Relaxed structures from a DFT study of these cases:
- HfCl4 adsorbed on Si(100)-(2×1), with one OH and one H on each dimer, and every OH on the same side of the row
- the reaction O-H* + HfCl4 → O-HfCl3* + HCl on Si(100)-(2×1), with one OH and one H on each dimer, and every OH on the same side of the row

They can include metastable forms and reference structures, such as a clean host or a free molecule. Learned potentials proposed many of the starting structures, and made any amorphous part.

A slab (Cl4H24HfO4Si56), relaxed in r2SCAN+rVV10 with the first 32 atoms held:
89
Lattice="10.8715 0 0 0 10.8715 0 0 0 30" pbc="T T F"
H 0.806 0.806 6.006
H 6.239 0.804 6
H 1.912 1.912 6.006
H 7.35 1.914 6
H 3.524 3.524 6.006
H 8.957 3.522 6
H 4.63 4.63 6.006
H 10.068 4.632 6
H 0.804 6.239 6
H 6.242 6.242 6.006
H 7.348 7.348 6.006
H 1.914 7.35 6
H 3.522 8.957 6
H 8.959 8.959 6.006
H 4.632 10.068 6
H 10.066 10.066 6.006
Si 0 0 6.928
Si 5.436 0 6.928
Si 2.718 2.718 6.928
Si 8.154 2.718 6.928
Si 0 5.436 6.928
Si 5.436 5.436 6.928
Si 2.718 8.154 6.928
Si 8.154 8.154 6.928
Si 4.077 1.359 8.287
Si 9.513 1.359 8.287
Si 1.359 4.077 8.287
Si 6.795 4.077 8.287
Si 4.077 6.795 8.287
Si 9.513 6.795 8.287
Si 1.359 9.513 8.287
Si 6.795 9.513 8.287
Si 8.131 0.021 9.641
Si 5.46 2.693 9.643
Si 10.852 2.745 9.642
Si 8.178 5.418 9.647
Si 2.691 5.456 9.641
Si 0.016 8.133 9.649
Si 5.415 8.177 9.641
Si 2.74 10.851 9.644
Si 1.361 1.365 10.921
Si 4.07 4.07 10.913
Si 6.8 6.807 10.923
Si 9.5 9.512 10.931
Si 6.803 1.357 11.077
Si 9.528 4.088 11.082
Si 1.347 6.781 11.08
Si 4.077 9.509 11.076
Si 0.003 0.001 12.231
Si 5.44 5.426 12.213
Si 2.731 2.706 12.252
Si 8.159 8.145 12.27
Si 8.175 2.724 12.461
Si 0.001 5.438 12.516
Si 2.706 8.141 12.458
Si 5.449 10.859 12.47
Si 9.59 1.296 13.725
Si 4.03 1.408 13.722
Si 6.742 4.153 13.684
Si 4.143 6.714 13.693
Si 1.283 9.57 13.697
Si 1.446 3.995 13.756
Si 9.442 6.869 13.778
Si 6.855 9.443 13.751
Si 2.258 0.438 14.927
Si 0.566 2.152 14.928
Si 5.001 3.185 14.917
Si 3.293 4.886 14.917
Si 7.622 5.936 14.942
Si 5.906 7.626 14.942
Si 10.373 8.686 14.957
Si 8.667 10.378 14.955
H 2.596 0.017 16.313
H 5.441 2.842 16.299
H 7.881 5.547 16.355
H 10.757 8.421 16.368
O 0.237 2.616 16.535
O 2.845 5.261 16.514
O 5.292 7.906 16.464
O 8.36 10.755 16.548
Cl 10.733 5.569 16.636
H 7.671 0.529 16.728
H 3.361 5.93 16.985
H 10.701 1.952 17.109
H 5.896 8.22 17.143
Cl 2.989 2.517 17.913
Hf 1.306 4.199 17.95
Cl 2.205 5.772 19.433
Cl 10.66 3.253 19.468

A slab (Cl4H24HfO4Si56), relaxed in r2SCAN+rVV10 with the first 32 atoms held:
89
Lattice="10.8715 0 0 0 10.8715 0 0 0 30" pbc="T T F"
H 0.806 0.806 6.006
H 6.239 0.804 6
H 1.912 1.912 6.006
H 7.35 1.914 6
H 3.524 3.524 6.006
H 8.957 3.522 6
H 4.63 4.63 6.006
H 10.068 4.632 6
H 0.804 6.239 6
H 6.242 6.242 6.006
H 7.348 7.348 6.006
H 1.914 7.35 6
H 3.522 8.957 6
H 8.959 8.959 6.006
H 4.632 10.068 6
H 10.066 10.066 6.006
Si 0 0 6.928
Si 5.436 0 6.928
Si 2.718 2.718 6.928
Si 8.154 2.718 6.928
Si 0 5.436 6.928
Si 5.436 5.436 6.928
Si 2.718 8.154 6.928
Si 8.154 8.154 6.928
Si 4.077 1.359 8.287
Si 9.513 1.359 8.287
Si 1.359 4.077 8.287
Si 6.795 4.077 8.287
Si 4.077 6.795 8.287
Si 9.513 6.795 8.287
Si 1.359 9.513 8.287
Si 6.795 9.513 8.287
Si 8.13 0.021 9.645
Si 5.465 2.693 9.641
Si 10.852 2.743 9.643
Si 8.175 5.414 9.646
Si 2.691 5.457 9.642
Si 0.017 8.138 9.648
Si 5.415 8.178 9.642
Si 2.738 10.847 9.644
Si 1.356 1.358 10.921
Si 4.078 4.073 10.908
Si 6.796 6.802 10.923
Si 9.503 9.515 10.933
Si 6.802 1.36 11.084
Si 9.521 4.08 11.081
Si 1.351 6.792 11.078
Si 4.078 9.511 11.079
Si 10.863 0.011 12.248
Si 2.752 2.688 12.231
Si 5.43 5.434 12.222
Si 8.17 8.131 12.26
Si 8.171 2.72 12.479
Si 0 5.437 12.492
Si 2.709 8.149 12.467
Si 5.444 10.866 12.476
Si 4.027 1.411 13.746
Si 1.457 3.987 13.69
Si 6.728 4.156 13.687
Si 4.136 6.719 13.717
Si 6.865 9.434 13.72
Si 1.282 9.582 13.702
Si 9.583 1.295 13.77
Si 9.448 6.853 13.776
Si 0.577 2.191 14.928
Si 4.99 3.201 14.936
Si 3.255 4.881 14.912
Si 7.615 5.938 14.941
Si 5.912 7.651 14.942
Si 2.245 0.449 14.957
Si 10.383 8.669 14.95
Si 8.644 10.346 14.965
H 5.448 2.874 16.312
H 7.881 5.538 16.349
H 2.582 10.849 16.324
H 10.777 8.372 16.356
O 0.207 2.754 16.511
H 10.237 3.239 16.524
O 2.707 5.243 16.486
O 5.334 8.005 16.457
O 8.071 10.664 16.492
H 3.208 5.904 16.986
H 5.883 8.551 17.028
H 8.699 0.065 17.168
Cl 10.565 5.575 17.159
Cl 2.987 2.404 17.755
Hf 1.37 4.11 18.08
Cl 2.513 5.615 19.468
Cl 0.051 3.102 19.711

A slab (Cl4H24HfO4Si56), relaxed in r2SCAN+rVV10 with the first 32 atoms held:
89
Lattice="10.8715 0 0 0 10.8715 0 0 0 30" pbc="T T F"
H 0.806 0.806 6.006
H 6.239 0.804 6
H 1.912 1.912 6.006
H 7.35 1.914 6
H 3.524 3.524 6.006
H 8.957 3.522 6
H 4.63 4.63 6.006
H 10.068 4.632 6
H 0.804 6.239 6
H 6.242 6.242 6.006
H 7.348 7.348 6.006
H 1.914 7.35 6
H 3.522 8.957 6
H 8.959 8.959 6.006
H 4.632 10.068 6
H 10.066 10.066 6.006
Si 0 0 6.928
Si 5.436 0 6.928
Si 2.718 2.718 6.928
Si 8.154 2.718 6.928
Si 0 5.436 6.928
Si 5.436 5.436 6.928
Si 2.718 8.154 6.928
Si 8.154 8.154 6.928
Si 4.077 1.359 8.287
Si 9.513 1.359 8.287
Si 1.359 4.077 8.287
Si 6.795 4.077 8.287
Si 4.077 6.795 8.287
Si 9.513 6.795 8.287
Si 1.359 9.513 8.287
Si 6.795 9.513 8.287
Si 8.13 0.019 9.644
Si 5.45 2.687 9.642
Si 10.853 2.746 9.646
Si 8.189 5.419 9.642
Si 2.691 5.455 9.643
Si 0.012 8.124 9.646
Si 5.415 8.18 9.642
Si 2.741 10.864 9.645
Si 1.369 1.379 10.933
Si 4.054 4.054 10.918
Si 6.814 6.81 10.911
Si 9.496 9.499 10.926
Si 6.791 1.353 11.077
Si 9.532 4.093 11.086
Si 1.343 6.779 11.081
Si 4.081 9.524 11.073
Si 5.477 5.392 12.168
Si 0.024 10.845 12.202
Si 2.698 2.739 12.306
Si 8.142 8.157 12.287
Si 8.167 2.719 12.444
Si 2.706 8.155 12.436
Si 0.01 5.433 12.534
Si 5.437 10.87 12.494
Si 9.594 1.269 13.64
Si 4.169 6.699 13.579
Si 4.012 1.428 13.746
Si 6.747 4.141 13.695
Si 1.296 9.571 13.711
Si 9.448 6.878 13.769
Si 6.842 9.453 13.795
Si 1.406 4.007 13.866
Si 2.23 0.47 14.943
Si 4.985 3.21 14.937
Si 3.32 4.955 14.9
Si 7.641 5.929 14.939
Si 5.885 7.584 14.902
Si 10.364 8.701 14.948
Si 8.665 10.419 14.946
Si 0.46 2.113 14.976
H 2.579 0.066 16.336
H 5.393 2.887 16.333
H 7.933 5.548 16.352
O 5.105 7.725 16.388
H 10.746 8.411 16.358
O 8.258 0.063 16.465
O 10.646 2.221 16.489
O 3.156 5.653 16.476
H 3.768 6.418 16.599
H 8.85 0.737 16.824
Cl 0.073 5.596 16.973
H 0.385 2.41 17.214
H 5.575 8.072 17.153
Cl 2.689 2.969 17.877
Hf 1.946 5.176 18.293
Cl 3.229 6.942 19.162
Cl 0.825 4.666 20.271

A slab (Cl4H24HfO4Si56), relaxed in r2SCAN+rVV10 with the first 32 atoms held:
89
Lattice="10.8715 0 0 0 10.8715 0 0 0 30" pbc="T T F"
H 0.806 0.806 6.006
H 6.239 0.804 6
H 1.912 1.912 6.006
H 7.35 1.914 6
H 3.524 3.524 6.006
H 8.957 3.522 6
H 4.63 4.63 6.006
H 10.068 4.632 6
H 0.804 6.239 6
H 6.242 6.242 6.006
H 7.348 7.348 6.006
H 1.914 7.35 6
H 3.522 8.957 6
H 8.959 8.959 6.006
H 4.632 10.068 6
H 10.066 10.066 6.006
Si 0 0 6.928
Si 5.436 0 6.928
Si 2.718 2.718 6.928
Si 8.154 2.718 6.928
Si 0 5.436 6.928
Si 5.436 5.436 6.928
Si 2.718 8.154 6.928
Si 8.154 8.154 6.928
Si 4.077 1.359 8.287
Si 9.513 1.359 8.287
Si 1.359 4.077 8.287
Si 6.795 4.077 8.287
Si 4.077 6.795 8.287
Si 9.513 6.795 8.287
Si 1.359 9.513 8.287
Si 6.795 9.513 8.287
Si 8.128 0.024 9.643
Si 5.451 2.697 9.645
Si 10.849 2.743 9.644
Si 8.176 5.42 9.645
Si 2.696 5.456 9.645
Si 0.022 8.125 9.64
Si 5.414 8.178 9.646
Si 2.746 10.851 9.643
Si 1.367 1.364 10.916
Si 4.069 4.075 10.933
Si 6.799 6.804 10.928
Si 9.507 9.503 10.909
Si 6.786 1.359 11.079
Si 9.514 4.084 11.079
Si 1.359 6.788 11.081
Si 4.082 9.516 11.085
Si 5.454 5.422 12.238
Si 0.023 10.844 12.202
Si 2.714 2.713 12.265
Si 8.157 8.162 12.256
Si 5.441 0 12.494
Si 8.151 2.721 12.462
Si 0.002 5.434 12.491
Si 2.722 8.146 12.47
Si 9.59 1.263 13.645
Si 4.002 1.422 13.746
Si 6.738 4.148 13.738
Si 4.175 6.733 13.71
Si 9.445 6.869 13.733
Si 1.293 9.572 13.715
Si 1.402 3.986 13.768
Si 6.874 9.454 13.758
Si 2.21 0.481 14.949
Si 0.454 2.15 14.945
Si 3.258 4.915 14.89
Si 10.371 8.666 14.941
Si 4.958 3.201 14.962
Si 7.661 5.941 14.957
Si 5.951 7.662 14.978
Si 8.676 10.405 14.955
H 2.565 0.081 16.341
H 8.057 5.562 16.345
H 10.767 8.289 16.333
O 10.65 2.408 16.444
H 5.328 2.841 16.359
O 8.276 0.065 16.467
O 2.834 5.445 16.494
H 2.272 6.234 16.499
O 5.52 8.19 16.479
H 8.841 0.767 16.811
H 0.4 2.625 17.151
H 5.479 7.525 17.177
Cl 2.564 2.773 18.027
Cl 5.469 5.445 18.243
Hf 3.218 4.942 18.674
Cl 1.692 6.717 18.866
Cl 3.405 4.508 20.941

A slab (Cl4H24HfO4Si56), relaxed in r2SCAN+rVV10 with the first 32 atoms held:
89
Lattice="10.8715 0 0 0 10.8715 0 0 0 30" pbc="T T F"
H 0.806 0.806 6.006
H 6.239 0.804 6
H 1.912 1.912 6.006
H 7.35 1.914 6
H 3.524 3.524 6.006
H 8.957 3.522 6
H 4.63 4.63 6.006
H 10.068 4.632 6
H 0.804 6.239 6
H 6.242 6.242 6.006
H 7.348 7.348 6.006
H 1.914 7.35 6
H 3.522 8.957 6
H 8.959 8.959 6.006
H 4.632 10.068 6
H 10.066 10.066 6.006
Si 0 0 6.928
Si 5.436 0 6.928
Si 2.718 2.718 6.928
Si 8.154 2.718 6.928
Si 0 5.436 6.928
Si 5.436 5.436 6.928
Si 2.718 8.154 6.928
Si 8.154 8.154 6.928
Si 4.077 1.359 8.287
Si 9.513 1.359 8.287
Si 1.359 4.077 8.287
Si 6.795 4.077 8.287
Si 4.077 6.795 8.287
Si 9.513 6.795 8.287
Si 1.359 9.513 8.287
Si 6.795 9.513 8.287
Si 8.133 0.027 9.642
Si 5.459 2.71 9.646
Si 10.848 2.737 9.643
Si 8.168 5.405 9.642
Si 2.699 5.464 9.646
Si 0.036 8.137 9.642
Si 5.409 8.173 9.643
Si 2.73 10.842 9.646
Si 1.343 1.346 10.926
Si 4.087 4.098 10.934
Si 6.772 6.773 10.919
Si 9.532 9.528 10.912
Si 6.799 1.371 11.073
Si 9.509 4.071 11.077
Si 1.378 6.81 11.086
Si 4.061 9.497 11.081
Si 2.742 2.691 12.203
Si 8.194 8.111 12.169
Si 10.861 0.004 12.288
Si 5.416 5.458 12.308
Si 5.424 0.001 12.436
Si 0.014 5.436 12.445
Si 8.155 2.717 12.494
Si 2.728 8.15 12.534
Si 1.44 3.986 13.642
Si 6.886 9.417 13.581
Si 4.014 1.418 13.711
Si 6.731 4.145 13.747
Si 9.465 6.859 13.693
Si 9.56 1.3 13.795
Si 1.294 9.595 13.769
Si 4.125 6.726 13.868
Si 2.213 0.545 14.948
Si 0.511 2.264 14.948
Si 4.948 3.188 14.943
Si 7.704 5.928 14.937
Si 6.039 7.673 14.904
Si 10.357 8.648 14.937
Si 8.602 10.303 14.902
Si 3.179 4.831 14.977
H 5.294 2.783 16.337
H 8.117 5.605 16.331
H 2.597 0.253 16.357
H 10.642 8.267 16.351
O 7.824 10.446 16.388
O 0.105 2.778 16.468
O 2.494 4.94 16.49
O 5.878 8.373 16.481
H 6.49 9.138 16.601
H 0.699 3.45 16.827
Cl 2.792 8.313 17.035
H 3.104 5.138 17.213
H 8.296 10.787 17.154
Cl 5.42 5.68 17.855
Hf 4.692 7.886 18.311
Cl 5.978 9.659 19.162
Cl 3.637 7.348 20.318

A slab (Cl4H24HfO4Si56), relaxed in r2SCAN+rVV10 with the first 32 atoms held:
89
Lattice="10.8715 0 0 0 10.8715 0 0 0 30" pbc="T T F"
H 0.806 0.806 6.006
H 6.239 0.804 6
H 1.912 1.912 6.006
H 7.35 1.914 6
H 3.524 3.524 6.006
H 8.957 3.522 6
H 4.63 4.63 6.006
H 10.068 4.632 6
H 0.804 6.239 6
H 6.242 6.242 6.006
H 7.348 7.348 6.006
H 1.914 7.35 6
H 3.522 8.957 6
H 8.959 8.959 6.006
H 4.632 10.068 6
H 10.066 10.066 6.006
Si 0 0 6.928
Si 5.436 0 6.928
Si 2.718 2.718 6.928
Si 8.154 2.718 6.928
Si 0 5.436 6.928
Si 5.436 5.436 6.928
Si 2.718 8.154 6.928
Si 8.154 8.154 6.928
Si 4.077 1.359 8.287
Si 9.513 1.359 8.287
Si 1.359 4.077 8.287
Si 6.795 4.077 8.287
Si 4.077 6.795 8.287
Si 9.513 6.795 8.287
Si 1.359 9.513 8.287
Si 6.795 9.513 8.287
Si 8.134 0.024 9.642
Si 5.464 2.695 9.642
Si 10.848 2.738 9.642
Si 8.177 5.408 9.642
Si 2.699 5.464 9.641
Si 0.022 8.142 9.649
Si 5.408 8.173 9.641
Si 2.731 10.85 9.649
Si 1.341 1.354 10.933
Si 4.085 4.083 10.911
Si 6.788 6.787 10.912
Si 9.518 9.531 10.934
Si 6.802 1.357 11.08
Si 9.515 4.07 11.08
Si 1.372 6.808 11.077
Si 4.064 9.5 11.078
Si 2.732 2.714 12.211
Si 5.452 5.419 12.249
Si 8.157 8.141 12.213
Si -0.001 0.002 12.292
Si 8.168 2.703 12.488
Si 0.013 5.444 12.452
Si 2.717 8.155 12.511
Si 5.428 10.859 12.453
Si 4.007 1.419 13.687
Si 1.446 4.017 13.686
Si 6.744 4.127 13.732
Si 4.162 6.71 13.744
Si 9.452 6.863 13.687
Si 6.855 9.427 13.69
Si 9.574 1.298 13.797
Si 1.291 9.582 13.782
Si 2.227 0.533 14.942
Si 0.546 2.259 14.947
Si 4.967 3.158 14.93
Si 3.271 4.871 14.916
Si 7.713 5.904 14.931
Si 6 7.6 14.917
Si 10.341 8.644 14.94
Si 8.617 10.324 14.949
H 5.299 2.717 16.311
H 8.154 5.572 16.311
H 2.616 0.279 16.357
H 10.592 8.256 16.356
O 0.315 2.908 16.468
O 2.897 5.349 16.505
O 5.52 7.971 16.507
O 7.983 10.554 16.476
Cl 2.538 8.33 16.728
H 2.227 4.838 16.981
H 6.026 8.642 16.986
H 0.103 2.317 17.195
H 8.592 10.686 17.208
Cl 5.668 5.199 17.845
Hf 3.987 6.878 17.946
Cl 2.467 5.928 19.459
Cl 4.936 8.396 19.461

A slab (H24O4Si56), relaxed in r2SCAN+rVV10 with the first 32 atoms held:
84
Lattice="10.8715 0 0 0 10.8715 0 0 0 30" pbc="T T F"
H 0.806 0.806 6.006
H 6.239 0.804 6
H 1.912 1.912 6.006
H 7.35 1.914 6
H 3.524 3.524 6.006
H 8.957 3.522 6
H 4.63 4.63 6.006
H 10.068 4.632 6
H 0.804 6.239 6
H 6.242 6.242 6.006
H 7.348 7.348 6.006
H 1.914 7.35 6
H 3.522 8.957 6
H 8.959 8.959 6.006
H 4.632 10.068 6
H 10.066 10.066 6.006
Si 0 0 6.928
Si 5.436 0 6.928
Si 2.718 2.718 6.928
Si 8.154 2.718 6.928
Si 0 5.436 6.928
Si 5.436 5.436 6.928
Si 2.718 8.154 6.928
Si 8.154 8.154 6.928
Si 4.077 1.359 8.287
Si 9.513 1.359 8.287
Si 1.359 4.077 8.287
Si 6.795 4.077 8.287
Si 4.077 6.795 8.287
Si 9.513 6.795 8.287
Si 1.359 9.513 8.287
Si 6.795 9.513 8.287
Si 8.131 0.023 9.644
Si 5.458 2.696 9.643
Si 10.849 2.741 9.644
Si 8.175 5.415 9.643
Si 2.695 5.459 9.644
Si 0.021 8.133 9.643
Si 5.413 8.177 9.644
Si 2.74 10.85 9.643
Si 1.357 1.358 10.922
Si 4.076 4.076 10.921
Si 6.793 6.795 10.922
Si 9.51 9.512 10.923
Si 6.795 1.36 11.08
Si 9.513 4.078 11.079
Si 1.359 6.797 11.079
Si 4.078 9.514 11.08
Si 2.728 2.706 12.24
Si 5.445 5.424 12.241
Si 8.162 8.143 12.243
Si 0.009 10.86 12.241
Si 8.158 2.716 12.477
Si 0.004 5.434 12.476
Si 2.722 8.152 12.476
Si 5.44 10.869 12.479
Si 9.584 1.28 13.72
Si 4.014 1.425 13.732
Si 1.431 3.998 13.717
Si 6.732 4.142 13.731
Si 4.148 6.716 13.718
Si 9.45 6.859 13.731
Si 6.865 9.433 13.724
Si 1.296 9.578 13.731
Si 2.217 0.503 14.941
Si 0.497 2.21 14.943
Si 4.935 3.222 14.942
Si 3.213 4.927 14.943
Si 7.655 5.937 14.941
Si 5.931 7.64 14.945
Si 10.372 8.656 14.942
Si 8.651 10.362 14.946
H 2.58 0.138 16.345
H 5.299 2.858 16.345
H 8.018 5.572 16.345
H 10.737 8.29 16.345
O 10.842 2.6 16.474
O 2.68 5.314 16.473
O 5.396 8.015 16.478
O 8.126 10.752 16.478
H 0.498 3.252 16.946
H 8.662 0.522 16.955
H 3.218 5.945 16.96
H 5.946 8.625 16.978

A slab (H24O4Si56), relaxed in r2SCAN+rVV10 with the first 32 atoms held:
84
Lattice="10.8715 0 0 0 10.8715 0 0 0 30" pbc="T T F"
H 0.806 0.806 6.006
H 6.239 0.804 6
H 1.912 1.912 6.006
H 7.35 1.914 6
H 3.524 3.524 6.006
H 8.957 3.522 6
H 4.63 4.63 6.006
H 10.068 4.632 6
H 0.804 6.239 6
H 6.242 6.242 6.006
H 7.348 7.348 6.006
H 1.914 7.35 6
H 3.522 8.957 6
H 8.959 8.959 6.006
H 4.632 10.068 6
H 10.066 10.066 6.006
Si 0 0 6.928
Si 5.436 0 6.928
Si 2.718 2.718 6.928
Si 8.154 2.718 6.928
Si 0 5.436 6.928
Si 5.436 5.436 6.928
Si 2.718 8.154 6.928
Si 8.154 8.154 6.928
Si 4.077 1.359 8.287
Si 9.513 1.359 8.287
Si 1.359 4.077 8.287
Si 6.795 4.077 8.287
Si 4.077 6.795 8.287
Si 9.513 6.795 8.287
Si 1.359 9.513 8.287
Si 6.795 9.513 8.287
Si 8.131 0.023 9.644
Si 5.457 2.697 9.643
Si 10.849 2.741 9.644
Si 8.175 5.415 9.643
Si 2.695 5.459 9.644
Si 0.022 8.132 9.644
Si 5.413 8.177 9.644
Si 2.739 10.851 9.644
Si 1.358 1.36 10.923
Si 4.075 4.077 10.922
Si 6.793 6.795 10.922
Si 9.512 9.513 10.922
Si 6.795 1.361 11.078
Si 9.513 4.079 11.08
Si 1.359 6.795 11.08
Si 4.077 9.514 11.079
Si 2.726 2.708 12.243
Si 5.444 5.425 12.241
Si 8.163 8.143 12.24
Si 0.01 10.861 12.242
Si 8.157 2.717 12.475
Si 0.004 5.433 12.479
Si 2.722 8.151 12.477
Si 5.44 10.87 12.475
Si 9.581 1.28 13.719
Si 4.015 1.425 13.729
Si 1.428 3.995 13.725
Si 6.732 4.143 13.731
Si 4.147 6.714 13.72
Si 9.45 6.861 13.73
Si 6.866 9.433 13.718
Si 1.297 9.578 13.731
Si 2.221 0.503 14.94
Si 0.493 2.201 14.945
Si 4.937 3.22 14.941
Si 3.214 4.924 14.947
Si 7.655 5.939 14.941
Si 5.932 7.644 14.944
Si 10.372 8.659 14.941
Si 8.648 10.361 14.944
H 2.583 0.139 16.344
H 5.302 2.852 16.344
H 8.02 5.572 16.343
H 10.733 8.296 16.345
O 10.831 2.573 16.478
O 2.688 5.311 16.479
O 5.401 8.035 16.474
O 8.117 10.743 16.476
H 8.671 0.481 16.974
H 0.537 3.145 16.993
H 3.239 5.931 16.967
H 5.936 8.673 16.956

A slab (Cl3H23HfO4Si56), relaxed in r2SCAN+rVV10 with the first 32 atoms held:
87
Lattice="10.8715 0 0 0 10.8715 0 0 0 30" pbc="T T F"
H 0.806 0.806 6.006
H 6.239 0.804 6
H 1.912 1.912 6.006
H 7.35 1.914 6
H 3.524 3.524 6.006
H 8.957 3.522 6
H 4.63 4.63 6.006
H 10.068 4.632 6
H 0.804 6.239 6
H 6.242 6.242 6.006
H 7.348 7.348 6.006
H 1.914 7.35 6
H 3.522 8.957 6
H 8.959 8.959 6.006
H 4.632 10.068 6
H 10.066 10.066 6.006
Si 0 0 6.928
Si 5.436 0 6.928
Si 2.718 2.718 6.928
Si 8.154 2.718 6.928
Si 0 5.436 6.928
Si 5.436 5.436 6.928
Si 2.718 8.154 6.928
Si 8.154 8.154 6.928
Si 4.077 1.359 8.287
Si 9.513 1.359 8.287
Si 1.359 4.077 8.287
Si 6.795 4.077 8.287
Si 4.077 6.795 8.287
Si 9.513 6.795 8.287
Si 1.359 9.513 8.287
Si 6.795 9.513 8.287
Si 8.133 0.023 9.647
Si 5.472 2.695 9.638
Si 10.846 2.741 9.644
Si 8.164 5.414 9.647
Si 2.695 5.461 9.641
Si 0.02 8.145 9.646
Si 5.413 8.175 9.646
Si 2.738 10.839 9.642
Si 1.348 1.342 10.911
Si 4.097 4.085 10.901
Si 6.783 6.793 10.936
Si 9.514 9.525 10.938
Si 6.803 1.362 11.085
Si 9.5 4.073 11.078
Si 1.361 6.808 11.072
Si 4.076 9.506 11.086
Si 2.769 2.675 12.173
Si 8.172 8.134 12.241
Si 10.862 0.018 12.278
Si 5.422 5.434 12.27
Si 10.864 5.448 12.445
Si 8.156 2.717 12.502
Si 2.715 8.15 12.495
Si 5.448 10.863 12.471
Si 1.452 3.978 13.573
Si 4.02 1.415 13.716
Si 6.722 4.151 13.743
Si 9.452 6.855 13.745
Si 6.871 9.423 13.704
Si 1.287 9.586 13.738
Si 9.575 1.307 13.801
Si 4.126 6.72 13.784
Si 2.227 0.505 14.938
Si 0.573 2.267 14.906
Si 3.178 4.85 14.896
Si 4.939 3.197 14.951
Si 7.654 5.938 14.962
Si 5.942 7.659 14.973
Si 10.373 8.656 14.955
Si 8.632 10.341 14.97
H 2.59 0.166 16.346
H 5.297 2.833 16.35
O 0.398 2.939 16.405
H 8.025 5.564 16.359
H 10.743 8.292 16.354
O 2.488 5.094 16.453
O 5.439 8.099 16.488
O 8.021 10.63 16.49
H 2.561 5.983 16.825
H 5.999 8.722 16.964
H 8.585 0.193 17.137
Hf 1.104 3.838 17.947
Cl 0.514 6.09 18.416
Cl 3.137 2.894 18.604
Cl 10.563 2.851 19.525
